Relaxed surfaces of LiMn7V8K16H48 (Fm-3m)

Miller indices refer to the conventional cell with roughly a = 15.6 Å. A slab's termination, or an adsorbate's site, needn't be the most stable one. Unless it was free, the lattice is the bulk crystal's, which may come from another functional.

A (100) slab (96 H, 32 K, 2 Li, 14 Mn and 16 V atoms, net moment 92 μB), relaxed in r2SCAN+rVV10 with the first 80 atoms held:
160
Lattice="11.0378 0 0 0 11.0378 0 0 0 29.2503" pbc="T T F"
H 5.519 5.519 11.572
H 0 0 11.746
K 2.788 0 11.694
H 5.519 0 11.709
K 8.25 0 11.694
H 2.738 2.738 11.707
H 8.3 2.738 11.707
K 0 2.788 11.694
K 5.519 2.788 11.735
H 0 5.519 11.709
K 2.788 5.519 11.735
K 8.249 5.519 11.735
K 0 8.25 11.694
K 5.519 8.249 11.735
H 2.738 8.3 11.707
H 8.3 8.3 11.707
Mn 0 0 13.665
V 5.519 0 13.665
H 1.357 1.357 13.665
H 4.123 1.353 13.665
H 6.915 1.353 13.665
H 9.681 1.357 13.665
Mn 2.756 2.756 13.665
Mn 8.282 2.756 13.665
H 4.039 4.039 13.665
H 6.999 4.039 13.665
H 1.353 4.123 13.665
H 9.685 4.123 13.665
V 0 5.519 13.665
Li 5.519 5.519 13.665
H 1.353 6.915 13.665
H 9.685 6.915 13.665
H 4.039 6.999 13.665
H 6.999 6.999 13.665
Mn 2.756 8.282 13.665
Mn 8.282 8.282 13.665
H 1.357 9.681 13.665
H 4.123 9.685 13.665
H 6.915 9.685 13.665
H 9.681 9.681 13.665
H 0 0 15.585
K 2.788 0 15.637
H 5.519 0 15.622
K 8.25 0 15.637
H 2.738 2.738 15.624
H 8.3 2.738 15.624
K 0 2.788 15.637
K 5.519 2.788 15.596
H 0 5.519 15.622
K 2.788 5.519 15.596
K 8.249 5.519 15.596
K 0 8.25 15.637
K 5.519 8.249 15.596
H 2.738 8.3 15.624
H 8.3 8.3 15.624
H 5.519 5.519 15.759
H 1.385 1.385 17.537
H 9.653 1.385 17.537
H 1.385 9.653 17.537
H 9.653 9.653 17.537
Mn 0 0 17.563
V 5.519 0 17.568
H 4.143 1.376 17.568
H 6.895 1.376 17.568
V 2.759 2.759 17.568
V 8.278 2.759 17.568
H 1.376 4.143 17.568
H 4.134 4.134 17.599
H 6.904 4.134 17.599
H 9.662 4.143 17.568
V 0 5.519 17.568
Mn 5.519 5.519 17.573
H 1.376 6.895 17.568
H 4.134 6.904 17.599
H 6.904 6.904 17.599
H 9.662 6.895 17.568
V 2.759 8.278 17.568
V 8.278 8.278 17.568
H 4.143 9.662 17.568
H 6.895 9.662 17.568
K 2.775 0 7.8
K 8.263 0 7.8
H 2.748 2.748 7.846
H 8.29 2.748 7.846
K 0 2.775 7.8
K 5.519 2.752 7.813
K 2.752 5.519 7.813
K 8.286 5.519 7.813
K 0 8.263 7.8
H 2.748 8.29 7.846
K 5.519 8.286 7.813
H 8.29 8.29 7.846
H 0 0 7.869
H 5.519 0 7.882
H 0 5.519 7.882
H 5.519 5.519 7.862
Mn 0 0 9.737
V 2.753 2.753 9.749
V 8.285 2.753 9.749
H 4.11 4.11 9.725
H 6.928 4.11 9.725
Mn 5.519 5.519 9.741
H 4.11 6.928 9.725
H 6.928 6.928 9.725
V 2.753 8.285 9.749
V 8.285 8.285 9.749
V 5.519 0 9.772
H 1.377 1.377 9.755
H 4.14 1.373 9.756
H 6.897 1.373 9.756
H 9.661 1.377 9.755
H 1.373 4.14 9.756
H 9.665 4.14 9.756
V 0 5.519 9.772
H 1.373 6.897 9.756
H 9.665 6.897 9.756
H 1.377 9.661 9.755
H 4.14 9.665 9.756
H 6.897 9.665 9.756
H 9.661 9.661 9.755
H 0 0 19.396
H 5.519 0 19.488
H 2.784 2.784 19.492
K 5.519 2.753 19.506
H 8.254 2.784 19.492
H 0 5.519 19.488
K 2.753 5.519 19.506
H 5.519 5.519 19.516
K 8.284 5.519 19.506
H 2.784 8.254 19.492
K 5.519 8.284 19.506
H 8.254 8.254 19.492
K 2.707 0 19.613
K 8.331 0 19.613
K 0 2.707 19.613
K 0 8.331 19.613
V 5.519 0 21.358
Mn 2.795 2.795 21.39
Mn 8.243 2.795 21.39
V 0 5.519 21.358
Mn 5.519 5.519 21.402
Mn 2.795 8.243 21.39
Mn 8.243 8.243 21.39
H 4.185 1.459 21.459
H 6.853 1.459 21.459
H 1.459 4.185 21.459
H 4.185 4.185 21.502
H 6.853 4.185 21.502
H 9.579 4.185 21.459
H 1.459 6.853 21.459
H 4.185 6.853 21.502
H 6.853 6.853 21.502
H 9.579 6.853 21.459
H 4.185 9.579 21.459
H 6.853 9.579 21.459
Li 0 0 21.589
H 1.544 1.544 21.556
H 9.494 1.544 21.556
H 1.544 9.494 21.556
H 9.494 9.494 21.556

A (100) slab (96 H, 32 K, 2 Li, 14 Mn and 16 V atoms, net moment 92.5 μB), relaxed in r2SCAN+rVV10 with the first 64 atoms held:
160
Lattice="11.0378 0 0 0 11.0378 0 0 0 31.1811" pbc="T T F"
Mn 0 0 13.665
V 5.519 0 13.665
H 1.357 1.357 13.665
H 4.123 1.353 13.665
H 6.915 1.353 13.665
H 9.681 1.357 13.665
Mn 2.756 2.756 13.665
Mn 8.282 2.756 13.665
H 4.039 4.039 13.665
H 6.999 4.039 13.665
H 1.353 4.123 13.665
H 9.685 4.123 13.665
V 0 5.519 13.665
Li 5.519 5.519 13.665
H 1.353 6.915 13.665
H 9.685 6.915 13.665
H 4.039 6.999 13.665
H 6.999 6.999 13.665
Mn 2.756 8.282 13.665
Mn 8.282 8.282 13.665
H 1.357 9.681 13.665
H 4.123 9.685 13.665
H 6.915 9.685 13.665
H 9.681 9.681 13.665
H 0 0 15.585
K 2.788 0 15.637
H 5.519 0 15.622
K 8.25 0 15.637
H 2.738 2.738 15.624
H 8.3 2.738 15.624
K 0 2.788 15.637
K 5.519 2.788 15.596
H 0 5.519 15.622
K 2.788 5.519 15.596
K 8.249 5.519 15.596
K 0 8.25 15.637
K 5.519 8.249 15.596
H 2.738 8.3 15.624
H 8.3 8.3 15.624
H 5.519 5.519 15.759
H 1.385 1.385 17.537
H 9.653 1.385 17.537
H 1.385 9.653 17.537
H 9.653 9.653 17.537
Mn 0 0 17.563
V 5.519 0 17.568
H 4.143 1.376 17.568
H 6.895 1.376 17.568
V 2.759 2.759 17.568
V 8.278 2.759 17.568
H 1.376 4.143 17.568
H 4.134 4.134 17.599
H 6.904 4.134 17.599
H 9.662 4.143 17.568
V 0 5.519 17.568
Mn 5.519 5.519 17.573
H 1.376 6.895 17.568
H 4.134 6.904 17.599
H 6.904 6.904 17.599
H 9.662 6.895 17.568
V 2.759 8.278 17.568
V 8.278 8.278 17.568
H 4.143 9.662 17.568
H 6.895 9.662 17.568
K 5.519 2.554 7.725
K 5.519 8.484 7.725
K 0 2.646 7.757
K 2.74 5.519 7.809
K 8.298 5.519 7.809
K 0 8.392 7.757
H 2.757 2.852 7.914
H 8.28 2.852 7.914
H 0 5.519 7.899
H 5.519 5.519 7.923
H 2.757 8.186 7.914
H 8.28 8.186 7.914
H 5.519 0 8.021
H 0 0 8.165
V 2.75 2.706 9.739
V 8.287 2.706 9.739
Mn 5.519 5.519 9.729
V 2.75 8.332 9.739
V 8.287 8.332 9.739
Mn 0 0 9.841
V 5.519 0 9.801
H 4.167 1.397 9.824
H 6.871 1.397 9.824
H 1.373 4.111 9.764
H 4.082 4.099 9.784
H 6.956 4.099 9.784
H 9.665 4.111 9.764
V 0 5.519 9.77
H 1.373 6.927 9.764
H 4.082 6.939 9.784
H 6.956 6.939 9.784
H 9.665 6.927 9.764
H 4.167 9.641 9.824
H 6.871 9.641 9.824
H 1.3 1.386 9.926
H 9.738 1.386 9.926
H 1.3 9.652 9.926
H 9.738 9.652 9.926
H 5.519 5.519 11.542
H 0 0 11.707
K 2.798 0 11.686
K 8.24 0 11.686
H 2.737 2.738 11.71
H 8.301 2.738 11.71
K 0 2.81 11.718
K 5.519 2.801 11.73
H 0 5.519 11.731
K 2.792 5.519 11.726
K 8.246 5.519 11.726
K 0 8.228 11.718
K 5.519 8.237 11.73
H 2.737 8.3 11.71
H 8.301 8.3 11.71
H 5.519 0 11.754
H 0 0 19.471
H 5.519 0 19.482
K 5.519 2.743 19.534
H 2.759 2.76 19.509
H 8.279 2.76 19.509
H 0 5.519 19.463
K 2.757 5.519 19.501
H 5.519 5.519 19.547
K 8.281 5.519 19.501
H 2.759 8.277 19.509
K 5.519 8.294 19.534
H 8.279 8.277 19.509
K 2.736 0 19.555
K 8.302 0 19.555
K 0 2.718 19.578
K 0 8.32 19.578
V 0 5.519 21.315
Li 0 0 21.411
V 5.519 0 21.385
Mn 2.772 2.847 21.373
Mn 8.265 2.847 21.373
H 1.381 4.177 21.421
H 9.657 4.177 21.421
Mn 5.519 5.519 21.423
H 1.381 6.861 21.421
H 9.657 6.861 21.421
Mn 2.772 8.191 21.373
Mn 8.265 8.191 21.373
H 4.149 1.377 21.501
H 6.889 1.377 21.501
H 4.149 9.661 21.501
H 6.889 9.661 21.501
H 4.145 4.15 21.565
H 6.893 4.15 21.565
H 4.145 6.888 21.565
H 6.893 6.888 21.565
H 1.568 1.516 21.778
H 9.47 1.516 21.778
H 1.568 9.522 21.778
H 9.47 9.522 21.778
K 2.945 0 23.454
K 8.093 0 23.454

A (110) slab (96 H, 32 K, 2 Li, 14 Mn and 16 V atoms, net moment 92.7 μB), relaxed in r2SCAN+rVV10 with the first 64 atoms held:
160
Lattice="11.0378 0 0 0 15.6098 0 0 0 26.6368" pbc="T T F"
Mn 2.763 0 11.94
Mn 8.275 0 11.94
K 0 1.931 11.907
K 5.519 1.971 11.907
V 2.759 3.902 11.936
V 8.278 3.902 11.936
H 2.738 5.846 11.914
H 8.3 5.846 11.914
Mn 2.756 7.805 11.932
Mn 8.282 7.805 11.932
H 2.738 9.763 11.914
H 8.3 9.763 11.914
V 2.759 11.707 11.936
V 8.278 11.707 11.936
K 5.519 13.638 11.907
K 0 13.679 11.907
H 2.781 1.959 11.958
H 8.257 1.959 11.958
K 0 5.834 11.964
K 5.519 5.874 11.965
K 5.519 9.736 11.965
K 0 9.776 11.964
H 2.781 13.651 11.958
H 8.257 13.651 11.958
H 4.039 7.805 13.215
H 6.999 7.805 13.215
H 1.396 0 13.342
H 4.162 0 13.338
H 6.876 0 13.338
H 9.641 0 13.342
H 1.376 3.902 13.319
H 4.134 3.872 13.31
H 6.904 3.872 13.31
H 9.662 3.902 13.319
H 1.353 7.805 13.299
H 9.685 7.805 13.299
H 1.376 11.707 13.319
H 4.134 11.738 13.31
H 6.904 11.738 13.31
H 9.662 11.707 13.319
V 0 0 14.695
Mn 5.519 0 14.695
H 5.519 1.919 14.695
H 0 1.956 14.695
K 2.731 1.971 14.695
K 8.307 1.971 14.695
V 0 3.902 14.695
Mn 5.519 3.897 14.695
H 5.519 5.712 14.695
H 0 5.849 14.695
K 2.788 5.874 14.695
K 8.249 5.874 14.695
V 0 7.805 14.695
Li 5.519 7.805 14.695
K 2.788 9.736 14.695
K 8.249 9.736 14.695
H 0 9.761 14.695
H 5.519 9.898 14.695
V 0 11.707 14.695
Mn 5.519 11.713 14.695
K 2.731 13.638 14.695
K 8.307 13.638 14.695
H 0 13.654 14.695
H 5.519 13.69 14.695
H 4.112 0 8.14
H 6.926 0 8.14
H 4.208 3.886 8.064
H 6.83 3.886 8.064
H 4.168 7.805 8.053
H 6.87 7.805 8.053
H 4.208 11.724 8.064
H 6.83 11.724 8.064
H 0 2.416 8.713
H 0 13.194 8.713
K 2.85 1.982 8.925
K 8.188 1.982 8.925
K 2.917 5.841 8.876
K 8.121 5.841 8.876
H 0 5.905 8.927
H 0 9.705 8.927
K 2.917 9.769 8.876
K 8.121 9.769 8.876
K 2.85 13.628 8.925
K 8.188 13.628 8.925
V 5.519 0 9.204
V 5.519 7.805 9.198
H 5.519 1.931 9.281
V 5.519 3.897 9.257
H 5.519 5.862 9.29
H 5.519 9.748 9.29
V 5.519 11.713 9.257
H 5.519 13.679 9.281
Li 0 0 9.443
Mn 0 4.051 9.397
Mn 0 7.805 9.426
Mn 0 11.558 9.397
H 1.462 7.805 10.436
H 9.576 7.805 10.436
H 1.476 0 10.484
H 9.562 0 10.484
H 1.414 3.96 10.502
H 9.624 3.96 10.502
H 1.414 11.65 10.502
H 9.624 11.65 10.502
H 4.202 0 10.625
H 6.836 0 10.625
H 4.116 3.905 10.61
H 6.922 3.905 10.61
H 4.138 7.805 10.563
H 6.9 7.805 10.563
H 4.116 11.705 10.61
H 6.922 11.705 10.61
H 1.33 0 16.05
H 9.707 0 16.05
H 1.387 3.9 15.959
H 9.65 3.9 15.959
H 1.327 7.805 16.049
H 9.71 7.805 16.049
H 1.387 11.71 15.959
H 9.65 11.71 15.959
H 4.17 3.867 16.139
H 6.868 3.867 16.139
H 4.17 11.743 16.139
H 6.868 11.743 16.139
H 4.176 0 16.215
H 6.862 0 16.215
H 4.108 7.805 16.351
H 6.93 7.805 16.351
Mn 2.626 0 17.315
Mn 8.412 0 17.315
V 2.615 3.889 17.32
V 8.423 3.889 17.32
Mn 2.602 7.805 17.344
Mn 8.436 7.805 17.344
V 2.615 11.721 17.32
V 8.423 11.721 17.32
H 2.837 1.97 17.358
H 8.201 1.97 17.358
H 2.803 5.788 17.376
H 8.235 5.788 17.376
H 2.803 9.822 17.376
H 8.235 9.822 17.376
H 2.837 13.64 17.358
H 8.201 13.64 17.358
K 5.519 1.954 17.548
K 5.519 5.878 17.473
K 5.519 9.732 17.473
K 5.519 13.656 17.548
K 0 1.937 18.256
K 0 5.844 18.256
K 0 9.766 18.256
K 0 13.673 18.256
H 1.862 0 18.843
H 9.175 0 18.843
H 1.631 3.876 18.798
H 9.406 3.876 18.798
H 1.631 11.734 18.798
H 9.406 11.734 18.798
H 1.825 7.805 18.864
H 9.213 7.805 18.864

A (111) slab (96 H, 32 K, 2 Li, 14 Mn and 16 V atoms, net moment 91 μB), relaxed in r2SCAN+rVV10 with the first 96 atoms held:
160
Lattice="11.0378 0 0 -5.5189 9.559 0 0 0 33.5162" pbc="T T F"
H 0 1.589 12.207
K 2.731 1.577 12.216
H 5.519 1.619 12.186
K 8.307 1.577 12.216
H -1.396 3.967 12.182
H 1.396 3.967 12.182
H 4.162 3.97 12.186
H 6.876 3.97 12.186
H -2.781 6.366 12.182
K 0 6.373 12.24
H 2.781 6.366 12.182
K 5.519 6.406 12.216
H -4.143 8.764 12.207
H -1.385 8.785 12.182
H 1.385 8.785 12.182
H 4.143 8.764 12.207
V 0 0 13.331
Mn 5.519 0.004 13.328
Mn 2.763 4.777 13.328
Mn 8.275 4.777 13.328
H 4.134 0.825 14.444
H 6.904 0.825 14.444
H 2.781 3.168 14.444
H 8.257 3.168 14.444
H -1.48 5.518 14.375
H 1.48 5.518 14.375
H 4.166 5.567 14.444
H 6.872 5.567 14.444
H 0 8.082 14.375
H 1.376 0.795 14.454
H 9.662 0.795 14.454
K 0 3.22 14.469
K 5.519 3.186 14.492
K -2.731 7.949 14.469
K 2.731 7.949 14.469
H 5.519 7.97 14.454
V 2.759 1.593 15.584
V 8.278 1.593 15.584
Li 0 6.373 15.584
V 5.519 6.373 15.584
K 0 0 16.675
H 2.738 0.019 16.724
H 8.3 0.019 16.724
H 1.385 2.362 16.724
H 4.143 2.392 16.713
H 6.895 2.392 16.713
H 9.653 2.362 16.724
K -2.731 4.796 16.699
K 2.731 4.796 16.699
H 5.519 4.775 16.713
H 4.166 7.179 16.724
H 6.872 7.179 16.724
K 0 9.526 16.699
H 0 4.664 16.792
H -1.48 7.227 16.792
H 1.48 7.227 16.792
Mn 0 3.182 17.84
V 5.519 3.186 17.837
Mn -2.763 7.968 17.84
Mn 2.763 7.968 17.84
K 0 6.373 18.928
H 0 1.567 18.982
K 2.788 1.61 18.952
H 5.519 1.597 18.961
K 8.25 1.61 18.952
H -1.385 3.961 18.985
H 1.385 3.961 18.985
H 4.143 3.981 18.961
H 6.895 3.981 18.961
K 5.519 6.34 18.952
H -2.781 6.379 18.985
H 2.781 6.379 18.985
H -4.162 8.775 18.982
H -1.396 8.778 18.985
H 1.396 8.778 18.985
H 4.162 8.775 18.982
Mn 0 0 20.09
V 5.519 0 20.09
V -2.759 4.78 20.09
V 2.759 4.78 20.09
H 1.357 0.784 21.198
H 4.123 0.781 21.195
H 6.915 0.781 21.195
H 9.681 0.784 21.198
K 0 3.219 21.228
H 2.738 3.18 21.195
H 8.3 3.18 21.195
H -1.376 5.578 21.219
H 1.376 5.578 21.219
H 4.134 5.598 21.195
H 6.904 5.598 21.195
K -2.731 7.949 21.228
K 2.731 7.949 21.228
H 0 7.962 21.219
H 5.519 7.992 21.198
K 5.519 3.186 21.252
K 0 0 7.468
H 2.279 1.316 7.463
H 8.759 1.316 7.463
H 5.519 6.928 7.463
Mn 2.618 1.512 9.116
Mn 8.42 1.512 9.116
Mn 5.519 6.536 9.116
V 0 6.373 9.253
K 5.519 0.053 9.875
H 4.096 2.365 9.878
H 6.941 2.365 9.878
H 0 4.682 9.884
K 2.805 4.753 9.875
H 5.519 4.829 9.878
K 8.233 4.753 9.875
H -1.464 7.218 9.884
H 1.464 7.218 9.884
H -1.374 2.454 9.982
H 1.374 2.454 9.982
H -4.08 7.142 9.982
H 4.08 7.142 9.982
H -2.707 9.522 9.982
H 2.707 9.522 9.982
V 0 3.151 11.082
Mn 5.519 3.186 11.066
V -2.79 7.983 11.082
V 2.79 7.983 11.082
Mn 2.739 1.581 22.348
Mn 8.299 1.581 22.348
V 0 6.373 22.342
Mn 5.519 6.396 22.348
H -1.334 2.384 23.423
H 1.334 2.384 23.423
H -4.121 7.212 23.423
H 4.121 7.212 23.423
H -2.787 9.522 23.423
H 2.787 9.522 23.423
K -2.722 4.801 23.53
H 0 4.808 23.452
K 2.722 4.801 23.53
H -1.355 7.155 23.452
H 1.355 7.155 23.452
K 0 9.516 23.53
K 0 0 23.565
H 4.014 2.317 23.577
H 7.024 2.317 23.577
H 5.519 4.924 23.577
Li 5.519 3.186 24.01
V 0 3.211 24.553
V -2.738 7.954 24.553
V 2.738 7.954 24.553
H 0 1.742 25.519
H -1.343 3.862 25.536
H 1.343 3.862 25.536
H -2.846 6.464 25.536
H 2.846 6.464 25.536
H -4.01 8.688 25.519
H 4.01 8.688 25.519
H -1.502 8.791 25.536
H 1.502 8.791 25.536
K 2.48 1.432 25.922
K 8.558 1.432 25.922
K 0 6.373 25.885
K 5.519 6.695 25.922
